Relaxed structures: P-3m1 BaMg2P2(10-11) on Fm-3m PbS(100)

2 cells of BaMg2P2(10-11) on 4 of PbS(100), with [1-210] along [011]; the film is strained by −0.7% and −3.4% in the plane and +0.9% along its normal. The learned potential PET-MAD placed the film on the substrate, for up to three pairs of terminations. DFT then relaxed up to 6 Å on each side of the interface, with the rest of the substrate held and the rest of the film rigid, and the same atoms of each slab alone.

The interface (14 Ba, 28 Mg, 28 P, 32 Pb and 32 S atoms), relaxed in r2SCAN+rVV10:
134
Lattice="4.2033 0 0 0 16.8133 0 0 0 60.48" pbc="T T F"
Pb 2.106 2.104 7.738
Pb 2.106 6.307 7.738
Pb 2.106 10.51 7.738
Pb 2.106 14.714 7.738
S 0.006 0.008 7.784
S 0.006 4.211 7.784
S 0.006 8.414 7.784
S 0.006 12.618 7.784
S 2.107 2.099 10.515
S 2.107 6.302 10.515
S 2.107 10.505 10.515
S 2.107 14.708 10.515
Pb 0.003 4.201 10.559
Pb 0.003 8.404 10.559
Pb 0.003 12.607 10.559
Pb 0.003 16.811 10.559
S 0 0 13.668
Pb 2.102 2.102 13.668
S 0 4.203 13.668
Pb 2.102 6.305 13.668
S 0 8.407 13.668
Pb 2.102 10.508 13.668
S 0 12.61 13.668
Pb 2.102 14.712 13.668
Pb 0 0 16.64
S 2.102 2.102 16.64
Pb 0 4.203 16.64
S 2.102 6.305 16.64
Pb 0 8.407 16.64
S 2.102 10.508 16.64
Pb 0 12.61 16.64
S 2.102 14.712 16.64
S 0 0 19.612
Pb 2.102 2.102 19.612
S 0 4.203 19.612
Pb 2.102 6.305 19.612
S 0 8.407 19.612
Pb 2.102 10.508 19.612
S 0 12.61 19.612
Pb 2.102 14.712 19.612
Pb 0 0 22.584
S 2.102 2.102 22.584
Pb 0 4.203 22.584
S 2.102 6.305 22.584
Pb 0 8.407 22.584
S 2.102 10.508 22.584
Pb 0 12.61 22.584
S 2.102 14.712 22.584
Pb 2.16 2.076 25.535
Pb 2.047 10.484 25.535
S 0.044 4.193 25.555
Pb 2.162 6.33 25.567
S 0.021 8.398 25.619
S 4.163 12.599 25.555
Pb 2.045 14.732 25.567
S 4.187 16.8 25.621
S 2.226 2.114 28.451
Pb 0.337 4.194 28.476
S 2.2 6.319 28.527
S 1.976 10.521 28.451
Pb 3.867 12.601 28.475
S 2.003 14.726 28.525
Pb 0.23 8.342 28.724
Pb 3.975 16.749 28.719
Mg 2.95 2.447 30.845
Mg 1.254 10.855 30.846
P 0.876 3.698 31.561
Ba 3.034 6.118 31.593
P 3.328 12.105 31.561
Ba 1.169 14.526 31.592
P 3.182 0.12 31.858
P 1.023 8.527 31.857
Mg 1.005 1.353 32.746
Mg 3.199 9.761 32.745
Mg 1.003 4.168 34.121
Mg 3.201 12.575 34.121
P 3.115 5.413 34.901
P 1.089 13.82 34.901
Ba 1.038 7.81 35.101
Ba 3.166 16.216 35.101
P 1.055 1.836 35.298
P 3.149 10.243 35.297
Mg 3.153 3.094 36.101
Mg 1.051 11.5 36.101
Mg 3.153 5.847 37.507
Mg 1.051 14.254 37.507
P 1.052 7.086 38.322
P 3.154 15.493 38.322
Ba 1.051 1.098 38.504
Ba 3.153 9.505 38.504
P 3.152 3.519 38.69
P 1.051 11.926 38.69
Mg 1.051 4.76 39.506
Mg 3.153 13.166 39.506
Mg 1.051 7.513 40.912
Mg 3.153 15.919 40.912
P 1.052 0.345 41.727
P 3.154 8.752 41.727
Ba 3.153 2.764 41.909
Ba 1.051 11.17 41.909
P 1.051 5.185 42.095
P 3.152 13.592 42.095
Mg 3.153 6.425 42.911
Mg 1.051 14.832 42.911
Mg 1.051 0.772 44.317
Mg 3.153 9.178 44.317
P 3.154 2.011 45.132
P 1.052 10.418 45.132
Ba 1.051 4.429 45.314
Ba 3.153 12.836 45.314
P 3.152 6.851 45.5
P 1.051 15.257 45.5
Mg 1.051 8.091 46.316
Mg 3.153 16.498 46.316
Mg 3.153 2.437 47.722
Mg 1.051 10.844 47.722
P 1.052 3.689 48.486
P 3.153 12.095 48.486
Ba 3.153 6.121 48.695
Ba 1.051 14.528 48.695
P 3.152 0.13 48.951
P 1.051 8.537 48.951
Mg 1.052 1.389 49.736
Mg 3.153 9.795 49.736
Mg 1.054 4.216 51.014
Mg 3.155 12.622 51.014
P 3.155 5.409 51.867
P 1.054 13.816 51.867
Ba 1.054 7.77 52.219
Ba 3.156 16.177 52.219
P 1.054 1.835 52.322
P 3.156 10.242 52.322
Mg 3.155 3.085 52.786
Mg 1.053 11.492 52.786

The strained slab of P-3m1 BaMg2P2(10-11) alone (14 Ba, 28 Mg and 28 P atoms), relaxed in r2SCAN+rVV10:
70
Lattice="4.2033 0 0 0 16.8133 0 0 0 35.84" pbc="T T F"
Mg 3.153 2.425 7.045
Mg 1.051 10.832 7.044
P 1.053 3.676 7.512
P 3.154 12.083 7.512
Ba 3.155 6.145 7.606
Ba 1.054 14.552 7.604
P 3.154 0.099 7.968
P 1.052 8.507 7.968
Mg 1.053 1.294 8.818
Mg 3.154 9.7 8.818
Mg 1.051 4.118 10.098
Mg 3.152 12.525 10.098
P 3.152 5.378 10.883
P 1.05 13.784 10.883
Ba 1.052 7.79 11.134
Ba 3.152 16.196 11.134
P 1.05 1.818 11.346
P 3.152 10.225 11.346
Mg 3.152 3.066 12.111
Mg 1.051 11.473 12.111
Mg 3.152 5.819 13.516
Mg 1.051 14.226 13.516
P 1.052 7.059 14.331
P 3.153 15.465 14.331
Ba 1.051 1.071 14.514
Ba 3.152 9.477 14.514
P 3.152 3.492 14.7
P 1.051 11.898 14.7
Mg 1.051 4.732 15.516
Mg 3.152 13.139 15.516
Mg 1.051 7.485 16.921
Mg 3.152 15.892 16.921
P 1.052 0.318 17.736
P 3.153 8.724 17.736
Ba 3.152 2.736 17.919
Ba 1.051 11.143 17.919
P 1.051 5.157 18.105
P 3.152 13.564 18.105
Mg 3.152 6.398 18.921
Mg 1.051 14.804 18.921
Mg 1.051 0.744 20.326
Mg 3.152 9.151 20.326
P 3.153 1.984 21.141
P 1.052 10.39 21.141
Ba 1.051 4.402 21.323
Ba 3.152 12.809 21.323
P 3.152 6.823 21.509
P 1.051 15.23 21.509
Mg 1.051 8.063 22.326
Mg 3.152 16.47 22.326
Mg 3.152 2.41 23.731
Mg 1.051 10.816 23.731
P 1.051 3.661 24.495
P 3.153 12.068 24.495
Ba 3.152 6.093 24.705
Ba 1.051 14.5 24.705
P 3.152 0.103 24.96
P 1.05 8.509 24.96
Mg 1.051 1.361 25.746
Mg 3.153 9.768 25.746
Mg 1.053 4.188 27.024
Mg 3.155 12.595 27.024
P 3.155 5.382 27.876
P 1.053 13.788 27.876
Ba 1.054 7.743 28.228
Ba 3.155 16.15 28.228
P 1.054 1.808 28.332
P 3.155 10.215 28.332
Mg 3.154 3.058 28.796
Mg 1.053 11.464 28.796
